Relaxed surfaces of Zr3Sn2N2 (R-3m)

Miller indices refer to the conventional cell with roughly a = 3.3 Å, c = 36.8 Å. A slab's termination, or an adsorbate's site, needn't be the most stable one. Unless it was free, the lattice is the bulk crystal's, which may come from another functional.

A (0001) slab with H added as an adsorbate (HN8Sn8Zr12), relaxed in r2SCAN with the first 16 atoms held:
29
Lattice="6.5342 0 0 -3.2671 5.6588 0 0 0 25.0975" pbc="T T F"
Sn 0 0 6.128
Sn 3.267 0 6.128
Sn -1.634 2.829 6.128
Sn 1.634 2.829 6.128
Zr 0 1.886 8.7
Zr 3.267 1.886 8.7
Zr -1.634 4.716 8.7
Zr 1.634 4.716 8.7
N 1.634 0.943 9.991
N 4.901 0.943 9.991
N 0 3.773 9.991
N 3.267 3.773 9.991
Zr 0 0 11.299
Zr 3.267 0 11.299
Zr -1.634 2.829 11.299
Zr 1.634 2.829 11.299
N 0 1.887 12.612
N 3.267 1.886 12.597
N -1.633 4.716 12.612
N 1.633 4.716 12.612
Zr 1.645 0.95 13.924
Zr 4.889 0.95 13.924
Zr 0 3.773 13.877
Zr 3.267 3.759 13.924
Sn 0 0 16.28
Sn 3.267 0.004 16.447
Sn 1.637 2.827 16.447
Sn 4.897 2.827 16.447
H 0 0 17.981

A (0001) slab with H added as an adsorbate (HN8Sn8Zr12), relaxed in r2SCAN with the first 16 atoms held:
29
Lattice="6.5342 0 0 -3.2671 5.6588 0 0 0 25.0975" pbc="T T F"
Sn 0 0 6.128
Sn 3.267 0 6.128
Sn -1.634 2.829 6.128
Sn 1.634 2.829 6.128
Zr 0 1.886 8.7
Zr 3.267 1.886 8.7
Zr -1.634 4.716 8.7
Zr 1.634 4.716 8.7
N 1.634 0.943 9.991
N 4.901 0.943 9.991
N 0 3.773 9.991
N 3.267 3.773 9.991
Zr 0 0 11.299
Zr 3.267 0 11.299
Zr -1.634 2.829 11.299
Zr 1.634 2.829 11.299
N 0 1.88 12.602
N 3.266 1.887 12.611
N -1.638 4.718 12.598
N 1.638 4.719 12.602
Zr 1.639 0.944 13.899
Zr 4.891 0.949 13.908
Zr 0 3.773 13.947
Zr 3.269 3.767 13.899
H -0.003 3.774 15.87
Sn 6.53 0.002 16.393
Sn 1.722 2.778 16.494
Sn 3.259 0.082 16.556
Sn 4.826 2.796 16.556

A (0001) slab with H added as an adsorbate (HN8Sn8Zr12), relaxed in r2SCAN with the first 16 atoms held:
29
Lattice="6.5342 0 0 -3.2671 5.6588 0 0 0 25.0975" pbc="T T F"
Sn 0 0 6.128
Sn 3.267 0 6.128
Sn -1.634 2.829 6.128
Sn 1.634 2.829 6.128
Zr 0 1.886 8.7
Zr 3.267 1.886 8.7
Zr -1.634 4.716 8.7
Zr 1.634 4.716 8.7
N 1.634 0.943 9.991
N 4.901 0.943 9.991
N 0 3.773 9.991
N 3.267 3.773 9.991
Zr 0 0 11.299
Zr 3.267 0 11.299
Zr -1.634 2.829 11.299
Zr 1.634 2.829 11.299
N 0 1.886 12.542
N 3.267 1.872 12.626
N -1.622 4.723 12.626
N 1.622 4.723 12.626
Zr 1.606 0.959 13.926
Zr 4.929 0.959 13.926
Zr 0 3.74 13.926
Zr 3.267 3.773 13.901
H 0 1.886 14.944
Sn 3.267 0 16.439
Sn 1.705 2.871 16.545
Sn 4.829 2.871 16.545
Sn 3.267 5.576 16.545
